Relaxed structures from a DFT study of Ti on Si's site at the stacking fault (4,1) on (0001) in SiC (P63mc); 4H polytype

They can include metastable forms, forms that only their symmetry keeps from distorting, and reference structures, such as a clean host or a free molecule. Many lattices were held, and may come from another functional. Learned potentials proposed many of the starting structures, and made any amorphous part.

A periodic cell with the fault and a point defect at one site (108 C, 107 Si and 1 Ti atoms), relaxed in r2SCAN:
216
Lattice="9.2277 -5.3276 0 0 10.6552 0 0 0 22.6585" pbc="T T T"
Si 7.686 -2.664 0.001
Si 0 -0.001 -0.002
Si 6.153 -0.001 -0.002
Si 9.226 0.004 0.001
Si 7.695 2.664 0.001
Si 3.077 5.328 -0.002
Si 6.155 5.331 0.001
Si 1.537 7.988 0.001
Si 4.617 7.987 0.001
C 7.672 -2.661 1.896
C 3.076 -0.128 1.853
C 0.001 0 1.893
C 6.152 0 1.893
C 9.217 0.015 1.896
C 1.427 2.728 1.852
C 4.726 2.728 1.852
C 7.709 2.667 1.896
C 3.076 5.327 1.893
C 6.164 5.342 1.896
C 1.532 7.974 1.896
C 4.621 7.974 1.896
Si 6.152 -3.552 2.524
Si 9.204 -3.549 2.52
Si 4.625 -0.911 2.52
Si 7.689 -0.887 2.52
Ti 3.076 1.776 2.465
Si 6.177 1.778 2.52
Si 7.692 4.441 2.52
Si 1.524 4.46 2.52
Si 4.629 4.46 2.52
Si 0.001 7.104 2.524
Si 3.077 7.102 2.52
Si 1.528 9.745 2.52
C 6.152 -3.552 4.411
C 9.225 -3.552 4.409
C 4.616 -0.89 4.409
C 7.69 -0.888 4.408
C 6.156 1.776 4.408
C 1.537 4.443 4.408
C 4.616 4.443 4.409
C 7.69 4.44 4.408
C 0.001 7.104 4.411
C 3.076 7.104 4.408
C 1.537 9.765 4.408
C 3.077 1.776 4.488
Si 3.077 -1.776 5.04
Si 6.154 -1.777 5.042
Si 1.532 0.884 5.048
Si 4.621 0.885 5.048
Si 7.692 0.888 5.042
Si 0 3.552 5.04
Si 3.077 3.559 5.048
Si 6.153 3.552 5.04
Si 1.538 6.218 5.042
Si 4.615 6.218 5.043
Si 7.688 6.215 5.042
Si -0.001 8.878 5.042
C 3.076 -1.775 6.934
C 6.153 -1.777 6.935
C 1.531 0.884 6.942
C 4.621 0.884 6.942
C 7.691 0.887 6.935
C 0.001 3.551 6.934
C 3.076 3.56 6.942
C 6.151 3.551 6.934
C 9.227 3.551 6.935
C 1.538 6.217 6.935
C 4.614 6.217 6.935
C 7.689 6.215 6.935
Si 6.152 -3.552 7.559
Si 9.226 -3.553 7.561
Si 4.616 -0.89 7.561
Si 7.691 -0.889 7.559
Si 3.076 1.776 7.553
Si 6.154 1.775 7.561
Si 1.538 4.442 7.561
Si 4.615 4.442 7.561
Si 7.689 4.439 7.559
Si 0 7.103 7.559
Si 3.076 7.104 7.559
Si 1.537 9.766 7.561
C 6.152 -3.552 9.446
C 4.614 -0.889 9.448
C 7.69 -0.888 9.446
C -0.001 1.776 9.448
C 3.076 1.775 9.444
C 6.153 1.776 9.447
C 1.537 4.44 9.447
C 4.615 4.44 9.448
C 7.69 4.439 9.446
C 0 7.103 9.446
C 3.076 7.103 9.446
C 1.538 9.766 9.447
Si 4.614 -2.665 10.073
Si 7.69 -2.664 10.073
Si 0 0 10.072
Si 3.076 0 10.071
Si 6.152 0 10.072
Si 1.538 2.663 10.071
Si 4.614 2.663 10.071
Si 7.69 2.664 10.072
Si 0 5.327 10.073
Si 3.076 5.327 10.072
Si 6.152 5.328 10.073
Si 1.538 7.991 10.072
C 4.614 -2.665 11.96
C 7.69 -2.664 11.96
C 0 -0.001 11.96
C 3.076 -0.001 11.959
C 6.152 0 11.96
C 1.538 2.663 11.959
C 4.614 2.663 11.959
C 7.69 2.663 11.96
C 0 5.327 11.96
C 3.076 5.327 11.96
C 6.152 5.327 11.96
C 1.538 7.99 11.96
Si 7.69 -4.44 12.584
Si 3.076 -1.776 12.584
Si 6.152 -1.776 12.584
Si 1.538 0.887 12.584
Si 4.614 0.887 12.584
Si 7.69 0.887 12.584
Si 0 3.551 12.584
Si 3.076 3.551 12.584
Si 6.152 3.551 12.584
Si 1.538 6.215 12.584
Si 4.614 6.215 12.584
Si 0 8.879 12.584
C 7.69 -4.44 14.471
C 3.076 -1.776 14.472
C 6.152 -1.776 14.471
C 1.538 0.887 14.472
C 4.614 0.887 14.472
C 7.69 0.887 14.471
C 0 3.551 14.472
C 3.076 3.551 14.472
C 6.152 3.551 14.472
C 1.538 6.215 14.471
C 4.614 6.215 14.471
C 0 8.879 14.471
Si 6.152 -3.552 15.101
Si 1.538 -0.888 15.102
Si 4.614 -0.888 15.102
Si 7.69 -0.889 15.101
Si 0 1.775 15.102
Si 3.076 1.775 15.102
Si 6.152 1.775 15.101
Si 1.538 4.439 15.102
Si 4.613 4.439 15.102
Si 7.69 4.439 15.101
Si 0 7.103 15.101
Si 3.076 7.103 15.101
C 6.152 -3.552 16.992
C 1.538 -0.888 16.994
C 4.614 -0.888 16.994
C 7.69 -0.889 16.992
C 0 1.775 16.994
C 3.076 1.775 16.995
C 6.152 1.775 16.994
C 1.539 4.439 16.994
C 4.614 4.439 16.994
C 7.69 4.439 16.992
C 0 7.103 16.992
C 3.076 7.104 16.992
Si 3.076 -1.776 17.622
Si 6.153 -1.777 17.621
Si 1.539 0.888 17.624
Si 4.613 0.888 17.624
Si 7.691 0.887 17.621
Si 0 3.551 17.622
Si 3.076 3.55 17.624
Si 6.152 3.551 17.622
Si 1.538 6.216 17.621
Si 4.614 6.216 17.621
Si 7.689 6.214 17.621
Si -0.001 8.879 17.621
C 3.076 -1.776 19.514
C 6.154 -1.777 19.513
C 1.539 0.888 19.519
C 4.614 0.888 19.519
C 7.692 0.886 19.513
C 0.001 3.551 19.514
C 3.076 3.551 19.519
C 6.152 3.552 19.514
C 9.226 3.551 19.512
C 1.539 6.217 19.512
C 4.614 6.217 19.513
C 7.689 6.214 19.513
Si 6.152 -3.552 20.138
Si 9.225 -3.553 20.136
Si 4.617 -0.891 20.136
Si 7.691 -0.889 20.14
Si 3.076 1.776 20.149
Si 6.156 1.775 20.136
Si 1.538 4.443 20.136
Si 4.615 4.443 20.136
Si 7.689 4.439 20.14
Si 0 7.103 20.138
Si 3.076 7.104 20.14
Si 1.536 9.765 20.136
C 6.153 -3.552 22.024
C 9.221 -3.555 22.019
C 4.621 -0.893 22.02
C 7.691 -0.888 22.028
C 6.16 1.773 22.02
C 1.537 4.447 22.019
C 4.616 4.447 22.02
C 7.69 4.439 22.027
C 0.001 7.104 22.024
C 3.077 7.104 22.027
C 1.532 9.762 22.019
C 3.076 1.776 22.054
Si 3.077 -0.027 22.648
Si 1.515 2.677 22.648
Si 4.638 2.677 22.648

A periodic cell with the fault and a point defect at one site (108 C, 107 Si and 1 Ti atoms), relaxed in r2SCAN:
216
Lattice="9.2277 -5.3276 0 0 10.6552 0 0 0 22.6585" pbc="T T T"
Si 4.616 -2.665 0.001
Si 7.683 -2.644 0.001
Ti 0 0 0.002
Si 3.097 -0.005 0
Si 6.152 0 0.002
Si 7.676 2.648 0
Si 1.545 2.684 0
Si 4.612 2.662 0.001
Si 0 5.329 0.001
Si 3.076 5.327 0.002
Si 6.131 5.323 0
Si 1.552 7.975 0
C 4.614 -2.664 1.896
C 7.69 -2.661 1.897
C 3.08 -0.002 1.897
C 6.152 0 1.897
C 1.539 2.667 1.897
C 4.614 2.663 1.896
C 7.687 2.661 1.897
C 0 5.328 1.896
C 3.076 5.327 1.897
C 6.149 5.326 1.897
C 1.541 7.989 1.897
C 0 -0.001 2
Si 6.152 -3.552 2.52
Si 1.549 -0.895 2.537
Si 4.617 -0.89 2.523
Si 7.69 -0.885 2.522
Si 0 1.788 2.537
Si 3.077 1.776 2.52
Si 6.15 1.774 2.523
Si 1.538 4.442 2.523
Si 4.612 4.438 2.523
Si 7.679 4.433 2.537
Si 0 7.103 2.52
Si 3.079 7.102 2.522
C 6.153 -3.553 4.408
C 1.546 -0.893 4.422
C 4.616 -0.89 4.41
C 7.69 -0.887 4.41
C 0 1.785 4.422
C 3.076 1.775 4.408
C 6.15 1.775 4.41
C 1.538 4.441 4.41
C 4.613 4.438 4.41
C 7.682 4.435 4.422
C 0 7.104 4.408
C 3.078 7.102 4.41
Si 7.689 -4.44 5.043
Si 3.081 -1.779 5.046
Si 6.153 -1.776 5.04
Si 1.539 0.888 5.043
Si 4.613 0.886 5.04
Si 7.689 0.889 5.04
Si 6.147 3.548 5.047
Si 0 3.557 5.047
Si 3.075 3.551 5.04
Si 1.539 6.216 5.04
Si 4.615 6.214 5.04
Si 0 8.878 5.043
C 7.69 -4.44 6.935
C 3.079 -1.778 6.937
C 6.153 -1.777 6.933
C 1.538 0.888 6.935
C 4.614 0.887 6.933
C 7.69 0.888 6.933
C 6.149 3.55 6.937
C 0 3.554 6.937
C 3.075 3.551 6.933
C 1.538 6.216 6.933
C 4.614 6.214 6.933
C 0 8.879 6.935
Si 6.152 -3.552 7.557
Si 1.539 -0.889 7.557
Si 4.615 -0.889 7.558
Si 7.69 -0.887 7.558
Si 0 1.776 7.557
Si 3.076 1.775 7.557
Si 6.151 1.775 7.558
Si 1.538 4.44 7.558
Si 4.613 4.439 7.558
Si 7.689 4.439 7.557
Si 0 7.103 7.557
Si 3.077 7.102 7.558
C 6.151 -3.552 9.444
C 1.538 -0.888 9.444
C 4.615 -0.888 9.444
C 7.689 -0.888 9.444
C 0 1.776 9.444
C 3.076 1.776 9.444
C 6.152 1.775 9.444
C 1.538 4.44 9.444
C 4.613 4.44 9.444
C 7.69 4.439 9.444
C 0 7.103 9.444
C 3.076 7.102 9.444
Si 4.614 -2.664 10.069
Si 7.689 -2.664 10.069
Si 0 0 10.069
Si 3.076 0 10.069
Si 6.152 0 10.07
Si 1.538 2.663 10.069
Si 4.614 2.663 10.069
Si 7.69 2.663 10.069
Si 0 5.327 10.07
Si 3.076 5.327 10.07
Si 6.152 5.327 10.069
Si 1.538 7.991 10.069
C 4.613 -2.664 11.957
C 7.689 -2.664 11.957
C 0 0 11.957
C 3.076 0 11.956
C 6.152 0 11.957
C 1.538 2.664 11.957
C 4.614 2.664 11.957
C 7.69 2.664 11.957
C 0 5.327 11.957
C 3.075 5.327 11.957
C 6.151 5.328 11.957
C 1.538 7.991 11.956
Si 7.689 -4.44 12.581
Si 3.076 -1.776 12.581
Si 6.151 -1.776 12.581
Si 1.538 0.888 12.581
Si 4.614 0.888 12.581
Si 7.69 0.888 12.581
Si 0 3.551 12.582
Si 3.076 3.551 12.581
Si 6.152 3.552 12.582
Si 1.537 6.216 12.581
Si 4.613 6.216 12.581
Si 0 8.879 12.581
C 7.689 -4.44 14.469
C 3.076 -1.776 14.469
C 6.152 -1.776 14.468
C 1.538 0.888 14.469
C 4.613 0.888 14.468
C 7.69 0.888 14.468
C 0 3.552 14.469
C 3.075 3.551 14.468
C 6.151 3.552 14.469
C 1.537 6.216 14.468
C 4.614 6.216 14.468
C 0 8.879 14.469
Si 6.151 -3.552 15.098
Si 1.538 -0.888 15.098
Si 4.614 -0.888 15.097
Si 7.689 -0.887 15.097
Si 0 1.776 15.098
Si 3.076 1.776 15.098
Si 6.152 1.775 15.097
Si 1.538 4.44 15.097
Si 4.613 4.44 15.097
Si 7.689 4.44 15.099
Si 0 7.103 15.098
Si 3.076 7.103 15.097
C 6.151 -3.552 16.99
C 1.539 -0.889 16.991
C 4.616 -0.888 16.988
C 7.688 -0.886 16.988
C 0 1.777 16.991
C 3.076 1.776 16.99
C 6.151 1.774 16.988
C 1.539 4.441 16.988
C 4.612 4.44 16.988
C 7.688 4.439 16.991
C 0 7.103 16.99
C 3.076 7.102 16.988
Si 7.689 -4.439 17.619
Si 3.08 -1.778 17.614
Si 6.153 -1.776 17.62
Si 1.538 0.888 17.619
Si 4.613 0.887 17.62
Si 7.689 0.889 17.62
Si 6.147 3.549 17.613
Si 0 3.557 17.614
Si 3.075 3.552 17.62
Si 1.538 6.216 17.62
Si 4.614 6.215 17.62
Si 0 8.878 17.619
C 7.69 -4.44 19.512
C 3.086 -1.782 19.5
C 6.155 -1.776 19.514
C 1.538 0.888 19.512
C 4.612 0.886 19.513
C 7.689 0.891 19.513
C 6.142 3.546 19.5
C 0 3.563 19.5
C 3.073 3.551 19.514
C 1.539 6.218 19.514
C 4.616 6.214 19.513
C 0 8.879 19.512
Si 6.153 -3.552 20.14
Si 1.55 -0.895 20.123
Si 4.617 -0.89 20.138
Si 7.69 -0.884 20.138
Si 0 1.79 20.123
Si 3.075 1.775 20.14
Si 6.148 1.774 20.138
Si 1.538 4.444 20.139
Si 4.61 4.438 20.138
Si 7.677 4.432 20.123
Si 0 7.104 20.14
Si 3.079 7.102 20.138
C 6.153 -3.553 22.029
C 1.632 -0.943 21.991
C 4.63 -0.892 22.027
C 7.685 -0.873 22.027
C 3.075 1.775 22.029
C 6.141 1.764 22.027
C 0 1.885 21.991
C 4.598 4.436 22.027
C 7.595 4.385 21.991
C 1.543 4.455 22.027
C 0 7.104 22.029
C 3.087 7.091 22.027
